Relaxed crystal structures

Ag4HgGe2S7 (Cc), relaxed in HSE06:
{"group": "Cc", "cell": {"a": 17.639, "b": 6.898, "c": 10.631, "beta": 93.42}, "sites": [["Ag", "4a", 0, 0.12, 0], ["Ag", "4a", 0.0661, 0.2991, 0.3555], ["Ag", "4a", 0.2135, 0.3211, 0.0721], ["Ag", "4a", 0.2785, 0.1751, 0.449], ["Hg", "4a", 0.4289, 0.1724, 0.1712], ["Ge", "4a", 0.1396, 0.1781, 0.7088], ["Ge", "4a", 0.3493, 0.3263, 0.7835], ["S", "4a", 0.0485, 0.3241, 0.8124], ["S", "4a", 0.1097, 0.1236, 0.1668], ["S", "4a", 0.1651, 0.3342, 0.5384], ["S", "4a", 0.2447, 0.1739, 0.8548], ["S", "4a", 0.3179, 0.3649, 0.2499], ["S", "4a", 0.3897, 0.1805, 0.6138], ["S", "4a", 0.4387, 0.2965, 0.9377]]}

Ag2GeBr4 (Cm), relaxed in HSE06:
{"group": "Cm", "cell": {"a": 8.095, "b": 7.972, "c": 6.337, "beta": 87.54}, "sites": [["Ge", "2a", 0.05, 0, 0.05], ["Ag", "4b", 0.2765, 0.251, 0.5897], ["Br", "4b", 0.2519, 0.2342, 0.0281], ["Br", "2a", 0.0277, 0, 0.463], ["Br", "2a", 0.5273, 0, 0.5338]]}

AgGePH3Br3 (R3m), relaxed in HSE06:
{"group": "R3m", "cell": {"a": 7.972, "c": 11.815}, "sites": [["Ge", "3a", 0, 0, 0], ["Ag", "3a", 0, 0, 0.6539], ["P", "3a", 0, 0, 0.4493], ["Br", "9b", 0.8427, 0.1573, 0.1104], ["H", "9b", 0.9107, 0.0893, 0.3927]]}

AgGePH3Br3 (Pc), relaxed in HSE06:
{"group": "Pc", "cell": {"a": 6.447, "b": 6.176, "c": 11.844, "beta": 88.76}, "sites": [["Ge", "2a", 0, 0.1069, 0], ["Br", "2a", 1.0139, 0.0771, 0.2105], ["Br", "2a", 0.6203, 0.0364, 0.9759], ["Br", "2a", 0.9783, 0.5121, 0.9963], ["Ag", "2a", 0.7163, 0.6904, 0.8348], ["P", "2a", 0.4883, 0.4562, 0.7331], ["H", "2a", 0.298, 0.3918, 0.7829], ["H", "2a", 0.5646, 0.2518, 0.7004], ["H", "2a", 0.415, 0.5256, 0.6282]]}

AgGePH3Br3 (Cc), relaxed in HSE06:
{"group": "Cc", "cell": {"a": 8.546, "b": 9.073, "c": 12.095, "beta": 81.58}, "sites": [["Ge", "4a", 0, 0.0485, 0], ["Br", "4a", 0.963, 0.0236, 0.2096], ["Br", "4a", 0.1788, 0.8289, 0.9601], ["Br", "4a", 0.2109, 0.2405, 0.985], ["Ag", "4a", 0.9864, 0.7092, 0.8199], ["P", "4a", 0.9955, 0.4758, 0.7246], ["H", "4a", 0.0443, 0.3495, 0.7777], ["H", "4a", 0.8535, 0.4217, 0.6943], ["H", "4a", 0.0924, 0.4617, 0.6208]]}

AgGePH3I3 (Cc), relaxed in HSE06:
{"group": "Cc", "cell": {"a": 8.938, "b": 9.304, "c": 12.696, "beta": 83.6}, "sites": [["Ge", "4a", 0, 0.0343, 0], ["I", "4a", 0.9528, 0.0163, 0.2168], ["I", "4a", 0.1908, 0.8052, 0.9647], ["I", "4a", 0.2076, 0.2497, 0.9846], ["Ag", "4a", 0.9725, 0.7094, 0.8268], ["P", "4a", 0.9794, 0.484, 0.7301], ["H", "4a", 0.0336, 0.3597, 0.7761], ["H", "4a", 0.8423, 0.4293, 0.7023], ["H", "4a", 0.0643, 0.4761, 0.6301]]}

AgGe(NH3)I3 (Cc), relaxed in HSE06:
{"group": "Cc", "cell": {"a": 9.057, "b": 8.814, "c": 12.609, "beta": 82.96}, "sites": [["Ge", "4a", 0, 0.0249, 0], ["I", "4a", 0.957, 0.0085, 0.2184], ["I", "4a", 0.1902, 0.7849, 0.9662], ["I", "4a", 0.2003, 0.2593, 0.9797], ["Ag", "4a", 0.9662, 0.7048, 0.8273], ["N", "4a", 0.9931, 0.4775, 0.7449], ["H", "4a", 0.0609, 0.4097, 0.7823], ["H", "4a", 0.8949, 0.4219, 0.7461], ["H", "4a", 0.0385, 0.4857, 0.6675]]}

AgGeH2SI3 (Cc), relaxed in HSE06:
{"group": "Cc", "cell": {"a": 8.978, "b": 9.219, "c": 12.674, "beta": 83.03}, "sites": [["Ge", "4a", 0, 0.0285, 0], ["I", "4a", 0.9538, 0.005, 0.2176], ["I", "4a", 0.1917, 0.7992, 0.9635], ["I", "4a", 0.1972, 0.2547, 0.9851], ["Ag", "4a", 0.9612, 0.7215, 0.8322], ["S", "4a", 0.979, 0.4977, 0.7165], ["H", "4a", 0.1253, 0.4684, 0.7209], ["H", "4a", 0.9316, 0.4013, 0.7931]]}

AgGeBr3·H2O (Cc), relaxed in HSE06:
{"group": "Cc", "cell": {"a": 9.012, "b": 10.055, "c": 11.302, "beta": 73.16}, "sites": [["Ge", "4a", 0, 0.0926, 0], ["Br", "4a", 0.8436, 0.0435, 0.2188], ["Br", "4a", 0.1463, 0.875, 0.96], ["Br", "4a", 0.203, 0.214, 1.0625], ["Ag", "4a", 0.9463, 0.7661, 0.8498], ["O", "4a", 0.9575, 0.5502, 0.7652], ["H", "4a", 0.0588, 0.5095, 0.7431], ["H", "4a", 0.8864, 0.4859, 0.8143]]}

AgGeH2SI3 (Cc), relaxed in HSE06:
{"group": "Cc", "cell": {"a": 9.07, "b": 8.989, "c": 12.7, "beta": 85.27}, "sites": [["Ge", "4a", 0, -0.0323, 0], ["I", "4a", 0.9946, -0.0476, 0.2153], ["I", "4a", 0.7315, 0.2738, 0.9644], ["I", "4a", 0.2674, 0.2838, 0.9704], ["Ag", "4a", 0.703, 1.0175, 0.8264], ["S", "4a", 0.4822, 1.0069, 0.7179], ["H", "4a", 0.4281, 0.1428, 0.7432], ["H", "4a", 0.3883, 0.9396, 0.791]]}

Ag4SnGe3P4H12I12 (P1), relaxed in HSE06:
{"group": "P1", "cell": {"a": 8.965, "b": 9.343, "c": 12.765, "alpha": 89.73, "beta": 84.03, "gamma": 89.79}, "sites": [["Sn", "1a", 0.9866, 0.0347, 0.9954], ["Ge", "1a", 0.4988, 0.535, -0.0006], ["Ge", "1a", 0.002, 0.9657, 0.4978], ["Ge", "1a", 0.5006, 0.4671, 0.5], ["I", "1a", 0.9467, 0.014, 0.2263], ["I", "1a", 0.4547, 0.5181, 0.2147], ["I", "1a", 0.9552, 0.9776, 0.7153], ["I", "1a", 0.4531, 0.486, 0.7151], ["I", "1a", 0.195, 0.7931, 0.9631], ["I", "1a", 0.6898, 0.3053, 0.9642], ["I", "1a", 0.1908, 0.1938, 0.4666], ["I", "1a", 0.6892, 0.6953, 0.4648], ["I", "1a", 0.2129, 0.2591, 0.9837], ["I", "1a", 0.7095, 0.7477, 0.9824], ["I", "1a", 0.2081, 0.7501, 0.4819], ["I", "1a", 0.7078, 0.2526, 0.4877], ["Ag", "1a", 0.9755, 0.7034, 0.8268], ["Ag", "1a", 0.4684, 0.2127, 0.8253], ["Ag", "1a", 0.9693, 0.2889, 0.3291], ["Ag", "1a", 0.4717, 0.7899, 0.3258], ["P", "1a", 0.9778, 0.4818, 0.728], ["P", "1a", 0.4795, 0.9871, 0.731], ["P", "1a", 0.9783, 0.5138, 0.2327], ["P", "1a", 0.4777, 0.016, 0.2307], ["H", "1a", 0.0337, 0.3563, 0.7712], ["H", "1a", 0.5352, 0.8645, 0.7784], ["H", "1a", 0.0325, 0.637, 0.279], ["H", "1a", 0.5344, 0.1384, 0.2764], ["H", "1a", 0.8402, 0.4287, 0.7011], ["H", "1a", 0.3441, 0.9303, 0.7028], ["H", "1a", 0.8422, 0.5696, 0.204], ["H", "1a", 0.3407, 0.0729, 0.2044], ["H", "1a", 0.0593, 0.4767, 0.6277], ["H", "1a", 0.5647, 0.9789, 0.6322], ["H", "1a", 0.0634, 0.522, 0.1338], ["H", "1a", 0.5597, 0.0246, 0.1307]]}

Ag4SnGe3P4H12I8Br4 (P1), relaxed in HSE06:
{"group": "P1", "cell": {"a": 8.927, "b": 9.265, "c": 12.467, "alpha": 89.8, "beta": 85.24, "gamma": 89.84}, "sites": [["Sn", "1a", 0.9875, 0.0465, 0.9933], ["Ge", "1a", 0.4988, 0.5466, 1.0007], ["Ge", "1a", -0.0001, 0.9549, 0.5014], ["Ge", "1a", 0.4993, 0.4533, 0.5007], ["Br", "1a", 0.962, 0.0379, 0.2076], ["Br", "1a", 0.4714, 0.5439, 0.1981], ["Br", "1a", 0.973, 0.9576, 0.7009], ["Br", "1a", 0.4723, 0.4584, 0.6991], ["I", "1a", 0.2032, 0.8037, 0.9626], ["I", "1a", 0.6958, 0.3139, 0.9663], ["I", "1a", 0.1929, 0.1852, 0.4666], ["I", "1a", 0.6951, 0.6834, 0.4665], ["I", "1a", 0.2173, 0.275, 0.9765], ["I", "1a", 0.715, 0.762, 0.9751], ["I", "1a", 0.2113, 0.7372, 0.4788], ["I", "1a", 0.7094, 0.2358, 0.4772], ["Ag", "1a", 0.9833, 0.6857, 0.8384], ["Ag", "1a", 0.4772, 0.1938, 0.838], ["Ag", "1a", 0.9743, 0.299, 0.3329], ["Ag", "1a", 0.4783, 0.8126, 0.3445], ["P", "1a", 0.972, 0.4771, 0.723], ["P", "1a", 0.4782, 0.9808, 0.7262], ["P", "1a", 0.9754, 0.5196, 0.2278], ["P", "1a", 0.4719, 0.0196, 0.2262], ["H", "1a", 0.0194, 0.3424, 0.76], ["H", "1a", 0.5248, 0.8481, 0.7674], ["H", "1a", 0.0237, 0.6486, 0.2729], ["H", "1a", 0.5221, 0.1539, 0.261], ["H", "1a", 0.8307, 0.4368, 0.6905], ["H", "1a", 0.3409, 0.937, 0.689], ["H", "1a", 0.8378, 0.5681, 0.1932], ["H", "1a", 0.3316, 0.0623, 0.1928], ["H", "1a", 0.0539, 0.4788, 0.6216], ["H", "1a", 0.567, 0.981, 0.6275], ["H", "1a", 0.0628, 0.5253, 0.1286], ["H", "1a", 0.5538, 0.0139, 0.1249]]}

AgGePH3I2Br (Cc), relaxed in HSE06:
{"group": "Cc", "cell": {"a": 9.007, "b": 9.178, "c": 12.46, "beta": 84.48}, "sites": [["Ge", "4a", 0, 0.0493, 0], ["Br", "4a", 0.9698, 0.0428, 0.1987], ["I", "4a", 0.1915, 0.8153, 0.9641], ["I", "4a", 0.211, 0.2672, 0.9771], ["Ag", "4a", 0.9765, 0.691, 0.8394], ["P", "4a", 0.9753, 0.4759, 0.7271], ["H", "4a", 0.016, 0.3408, 0.7686], ["H", "4a", 0.8395, 0.4351, 0.6885], ["H", "4a", 0.0666, 0.4737, 0.629]]}

Ag4SnGe3P4H12I8Br4 (P1), relaxed in HSEsol:
{"group": "P1", "cell": {"a": 8.218, "b": 8.974, "c": 12.169, "alpha": 89.85, "beta": 85.3, "gamma": 90.73}, "sites": [["Sn", "1a", 0.9899, 0.0431, 0.992], ["Ge", "1a", 0.5004, 0.5462, 0.9951], ["Ge", "1a", 0.0071, 0.9532, 0.4932], ["Ge", "1a", 0.5059, 0.4558, 0.4961], ["I", "1a", 0.9403, 0.0145, 0.2332], ["I", "1a", 0.4449, 0.5201, 0.2199], ["I", "1a", 0.9492, 0.9739, 0.7208], ["I", "1a", 0.449, 0.4835, 0.7204], ["I", "1a", 0.2236, 0.7932, 0.9713], ["I", "1a", 0.715, 0.3068, 0.9712], ["I", "1a", 0.2174, 0.1967, 0.4729], ["I", "1a", 0.7149, 0.6994, 0.47], ["Br", "1a", 0.2225, 0.2538, 0.9872], ["Br", "1a", 0.7173, 0.7428, 0.9879], ["Br", "1a", 0.2153, 0.7572, 0.4862], ["Br", "1a", 0.7156, 0.2613, 0.4925], ["Ag", "1a", 0.9868, 0.6957, 0.8312], ["Ag", "1a", 0.4796, 0.2036, 0.8289], ["Ag", "1a", 0.9835, 0.2977, 0.3328], ["Ag", "1a", 0.4835, 0.7983, 0.3274], ["P", "1a", 0.9803, 0.4721, 0.7258], ["P", "1a", 0.4801, 0.9775, 0.7263], ["P", "1a", 0.9777, 0.5215, 0.2271], ["P", "1a", 0.4767, 0.026, 0.2261], ["H", "1a", 0.0513, 0.3415, 0.7634], ["H", "1a", 0.5516, 0.8487, 0.7666], ["H", "1a", 0.0487, 0.6539, 0.2644], ["H", "1a", 0.5476, 0.1568, 0.266], ["H", "1a", 0.8271, 0.4132, 0.7021], ["H", "1a", 0.3281, 0.9162, 0.7023], ["H", "1a", 0.8241, 0.5767, 0.204], ["H", "1a", 0.3237, 0.0827, 0.2032], ["H", "1a", 0.0567, 0.4771, 0.6178], ["H", "1a", 0.5582, 0.9802, 0.6187], ["H", "1a", 0.0535, 0.5187, 0.1189], ["H", "1a", 0.5532, 0.027, 0.1181]]}

Ag4SnGe3P4H12I8Br4 (P1), relaxed in HSE06:
{"group": "P1", "cell": {"a": 8.712, "b": 9.389, "c": 12.645, "alpha": 89.82, "beta": 82.87, "gamma": 90.51}, "sites": [["Sn", "1a", 0.9632, 0.027, 1.0316], ["Ge", "1a", 0.4801, 0.531, 0.0347], ["Ge", "1a", -0.0184, 0.937, 0.5339], ["Ge", "1a", 0.4807, 0.4382, 0.5365], ["I", "1a", 0.9146, 0.0013, 0.2665], ["I", "1a", 0.4246, 0.5051, 0.2538], ["I", "1a", 0.9263, 0.957, 0.7554], ["I", "1a", 0.4213, 0.4645, 0.7548], ["I", "1a", 0.1735, 0.7822, 1.004], ["I", "1a", 0.6657, 0.293, 1.0029], ["I", "1a", 0.1695, 0.1754, 0.5057], ["I", "1a", 0.6658, 0.6786, 0.5048], ["Br", "1a", 0.1852, 0.2249, 0.0208], ["Br", "1a", 0.688, 0.7135, 0.0224], ["Br", "1a", 0.1836, 0.7543, 0.5204], ["Br", "1a", 0.6862, 0.2587, 0.5284], ["Ag", "1a", 0.9699, 0.6878, 0.8593], ["Ag", "1a", 0.4508, 0.1953, 0.8625], ["Ag", "1a", 0.9631, 0.2722, 0.3628], ["Ag", "1a", 0.4666, 0.7728, 0.3576], ["P", "1a", 0.9562, 0.468, 0.7616], ["P", "1a", 0.457, -0.0266, 0.7647], ["P", "1a", 0.9574, 0.495, 0.2668], ["P", "1a", 0.4533, 0.9968, 0.2637], ["H", "1a", 1.0112, 0.3407, 0.8013], ["H", "1a", 0.5166, 0.8496, 0.8067], ["H", "1a", 1.014, 0.621, 0.3085], ["H", "1a", 0.5081, 0.1233, 0.3056], ["H", "1a", 0.8106, 0.4194, 0.7386], ["H", "1a", 0.3162, -0.0829, 0.7386], ["H", "1a", 0.8132, 0.5448, 0.2437], ["H", "1a", 0.3075, 1.0442, 0.2419], ["H", "1a", 0.0361, 0.4646, 0.6579], ["H", "1a", 0.5418, -0.0281, 0.6626], ["H", "1a", 0.0385, 0.5018, 0.1635], ["H", "1a", 0.5326, 1.0061, 0.16]]}

Ag4SnGe3P4H12I8Br4 (P1), relaxed in HSE06:
{"group": "P1", "cell": {"a": 6.348, "b": 12.683, "c": 12.553, "alpha": 90.14, "beta": 89.48, "gamma": 89.35}, "sites": [["Sn", "1a", 0.0272, 0.0414, 0.9973], ["Ge", "1a", -0.0006, 0.5547, 0.0005], ["Ge", "1a", -0.0018, 0.9465, 0.5003], ["Ge", "1a", 0.0017, 0.4448, 0.5014], ["I", "1a", 0.0533, 0.04, 0.2312], ["I", "1a", 0.0396, 0.5377, 0.2176], ["I", "1a", 0.0253, 0.9574, 0.7211], ["I", "1a", 0.0369, 0.4648, 0.718], ["I", "1a", 0.5532, 0.0166, 0.9784], ["I", "1a", 0.58, 0.509, 0.9802], ["I", "1a", 0.5737, 0.9858, 0.4788], ["I", "1a", 0.5782, 0.4893, 0.4793], ["Br", "1a", 1.0139, 0.251, 0.9816], ["Br", "1a", 0.9631, 0.7501, 0.9931], ["Br", "1a", 0.9879, 0.7526, 0.4848], ["Br", "1a", 0.9779, 0.2504, 0.4964], ["Ag", "1a", 0.7238, 0.3472, 0.8353], ["Ag", "1a", 0.6866, 0.8553, 0.8329], ["Ag", "1a", 0.7072, 0.6459, 0.3311], ["Ag", "1a", 0.7097, 0.1477, 0.3364], ["P", "1a", 0.5045, 0.2292, 0.734], ["P", "1a", 0.4815, 0.7261, 0.7385], ["P", "1a", 0.493, 0.7715, 0.2344], ["P", "1a", 0.4958, 0.2735, 0.2398], ["H", "1a", 0.3047, 0.2013, 0.7735], ["H", "1a", 0.2885, 0.6922, 0.7814], ["H", "1a", 0.2967, 0.8045, 0.2763], ["H", "1a", 0.3007, 0.3074, 0.2823], ["H", "1a", 0.5837, 0.1279, 0.7091], ["H", "1a", 0.575, 0.6271, 0.7168], ["H", "1a", 0.5781, 0.8709, 0.2112], ["H", "1a", 0.5822, 0.3725, 0.2159], ["H", "1a", 0.4455, 0.2605, 0.6309], ["H", "1a", 0.4136, 0.751, 0.635], ["H", "1a", 0.4286, 0.7436, 0.1313], ["H", "1a", 0.429, 0.2457, 0.137]]}

Ag4SnGe3P4H12I8Br4 (P1), relaxed in HSE06:
{"group": "P1", "cell": {"a": 9.264, "b": 8.812, "c": 12.656, "alpha": 89.59, "beta": 83.74, "gamma": 89.22}, "sites": [["Sn", "1a", 0.0093, 0.9718, 0.9976], ["Ge", "1a", 0.5111, 0.4556, 0.0001], ["Ge", "1a", 0.0085, 0.0327, 0.4992], ["Ge", "1a", 0.5106, 0.5324, 0.5019], ["I", "1a", 0.9942, 0.9234, 0.2295], ["I", "1a", 0.4963, 0.4265, 0.2187], ["I", "1a", 0.9917, 0.0616, 0.7197], ["I", "1a", 0.4946, 0.5626, 0.7194], ["I", "1a", 0.2704, 0.2843, 0.9709], ["I", "1a", 0.7628, 0.775, 0.968], ["I", "1a", 0.269, 0.7079, 0.4706], ["I", "1a", 0.7656, 0.2078, 0.4726], ["Br", "1a", 0.7013, 0.2586, 0.9631], ["Br", "1a", 0.2163, 0.7607, 0.9635], ["Br", "1a", 0.6997, 0.7243, 0.4646], ["Br", "1a", 0.1964, 0.2251, 0.4624], ["Ag", "1a", 0.7032, -0.0085, 0.81], ["Ag", "1a", 0.2042, 0.5112, 0.8173], ["Ag", "1a", 0.7036, 0.9939, 0.3162], ["Ag", "1a", 0.2092, 0.5006, 0.3107], ["P", "1a", 0.4881, 0.0193, 0.7184], ["P", "1a", 0.9919, 0.5196, 0.7212], ["P", "1a", 0.4911, 0.9722, 0.2221], ["P", "1a", 0.992, 0.4732, 0.2224], ["H", "1a", 0.3566, 0.9598, 0.7665], ["H", "1a", 0.8612, 0.4569, 0.768], ["H", "1a", 0.3574, 0.0317, 0.2684], ["H", "1a", 0.8592, 0.5312, 0.2713], ["H", "1a", 0.4397, 0.1668, 0.6956], ["H", "1a", 0.9387, 0.6631, 0.6931], ["H", "1a", 0.4463, 0.8255, 0.1983], ["H", "1a", 0.9478, 0.3251, 0.2013], ["H", "1a", 0.4895, 0.9549, 0.6169], ["H", "1a", 1.0003, 0.4494, 0.6212], ["H", "1a", 0.494, 0.0382, 0.1204], ["H", "1a", 0.9892, 0.537, 0.1205]]}
